Relaxed structures: CdTe/Hg0.6875Zn0.0625Cd0.25Te on CdTe(001)

Each layer is strained to the substrate's lattice, and an alloy is one quasirandom cell.

Bulk Hg0.6875Zn0.0625Cd0.25Te, strained in its (001) plane (4 Cd, 11 Hg, 16 Te and 1 Zn atoms), relaxed in r2SCAN+rVV10:
32
Lattice="9.232 0 0 0 9.232 0 0 0 12.9473" pbc="T T T"
Hg 0 0.001 0.81
Hg 4.616 0.001 0.799
Cd 0.001 4.614 0.821
Zn 4.614 4.613 0.81
Te 2.414 4.618 2.32
Te 6.816 4.617 2.319
Te 2.308 0.001 2.425
Te 6.924 0.001 2.427
Hg 2.324 2.34 4.01
Hg 6.908 2.339 4.011
Hg 2.324 6.895 4.011
Hg 6.908 6.894 4.012
Te 0 2.318 5.635
Te 0 6.915 5.635
Te 4.616 2.311 5.665
Te 4.615 6.923 5.666
Hg 0 0 7.286
Hg 4.616 0 7.293
Cd 4.618 4.618 7.283
Cd 9.23 4.617 7.274
Te 2.316 -0.001 8.937
Te 2.308 4.617 8.892
Te 6.925 4.607 8.898
Te 6.916 9.23 8.939
Hg 2.338 2.325 10.553
Cd 6.896 2.322 10.553
Hg 2.338 6.907 10.555
Hg 6.894 6.904 10.557
Te 9.228 2.313 12.139
Te 0.001 6.919 12.145
Te 4.62 2.418 12.236
Te 4.615 6.814 12.241

A superlattice of the two layers (29 Cd, 17 Hg, 48 Te and 2 Zn atoms), relaxed in r2SCAN:
96
Lattice="9.232 0 0 0 9.232 0 0 0 39.005" pbc="T T T"
Cd 0 0.001 0.774
Cd 4.616 0.001 0.827
Cd 0 4.617 0.819
Cd 4.616 4.617 0.843
Te 2.294 0.002 2.438
Te 6.939 0.002 2.438
Te 2.301 4.618 2.461
Te 6.931 4.618 2.461
Cd 2.304 2.304 4.085
Cd 6.929 2.304 4.084
Cd 2.304 6.931 4.084
Cd 6.929 6.931 4.084
Te 0 2.308 5.721
Te 4.616 2.308 5.713
Te 0 6.927 5.721
Te 4.616 6.927 5.713
Cd 4.616 0.001 7.35
Cd 4.616 4.617 7.35
Cd 0 0.001 7.354
Cd 0 4.618 7.353
Te 2.308 0.001 8.982
Te 6.924 0.001 8.982
Te 2.308 4.618 8.987
Te 6.925 4.618 8.987
Cd 2.304 2.306 10.618
Cd 6.928 2.306 10.618
Cd 2.304 6.929 10.619
Cd 6.929 6.929 10.619
Te 4.616 2.303 12.243
Te 4.616 6.931 12.243
Te 0 2.295 12.262
Te 0 6.939 12.262
Cd 0 0.001 13.926
Cd 4.616 0.001 13.885
Cd 0 4.617 13.874
Cd 4.616 4.617 13.863
Te 2.33 0 15.547
Te 6.902 0 15.547
Te 2.314 4.617 15.496
Te 6.918 4.617 15.496
Cd 2.34 2.328 17.156
Cd 6.89 2.329 17.156
Cd 2.341 6.904 17.157
Cd 6.89 6.904 17.157
Te 0 2.316 18.734
Te 0 6.917 18.734
Te 4.615 2.427 18.842
Te 4.615 6.801 18.843
Hg 4.616 9.23 20.344
Hg 0 0 20.363
Zn 4.612 4.612 20.381
Cd 9.23 4.616 20.368
Te 2.409 4.616 21.88
Te 6.819 4.616 21.878
Te 2.309 0 21.98
Te 6.922 0 21.98
Hg 2.324 2.338 23.573
Hg 6.908 2.339 23.572
Hg 2.324 6.895 23.574
Hg 6.907 6.894 23.572
Te -0.001 2.318 25.2
Te 4.616 2.31 25.231
Te 0 6.915 25.2
Te 4.616 6.922 25.231
Cd 9.229 4.618 26.842
Hg 0 0 26.853
Hg 4.616 0 26.864
Cd 4.619 4.617 26.853
Te 2.307 4.617 28.464
Te 6.925 4.606 28.471
Te 2.315 9.23 28.508
Te 6.917 9.228 28.512
Hg 2.34 2.324 30.128
Cd 6.898 2.32 30.128
Hg 2.34 6.906 30.131
Hg 6.893 6.903 30.134
Te 9.229 2.312 31.72
Te 0.001 6.92 31.726
Te 4.621 2.412 31.812
Te 4.615 6.812 31.821
Hg 0 0 33.345
Zn 4.612 4.607 33.332
Hg 4.616 9.23 33.332
Cd 0 4.613 33.351
Te 2.417 4.617 34.848
Te 6.812 4.616 34.846
Te 2.31 0.001 34.964
Te 6.922 0 34.966
Hg 2.33 2.347 36.546
Hg 6.902 2.347 36.547
Hg 2.33 6.888 36.546
Hg 6.902 6.885 36.547
Te 0 2.331 38.165
Te 4.616 2.317 38.218
Te 0 6.903 38.165
Te 4.616 6.918 38.218
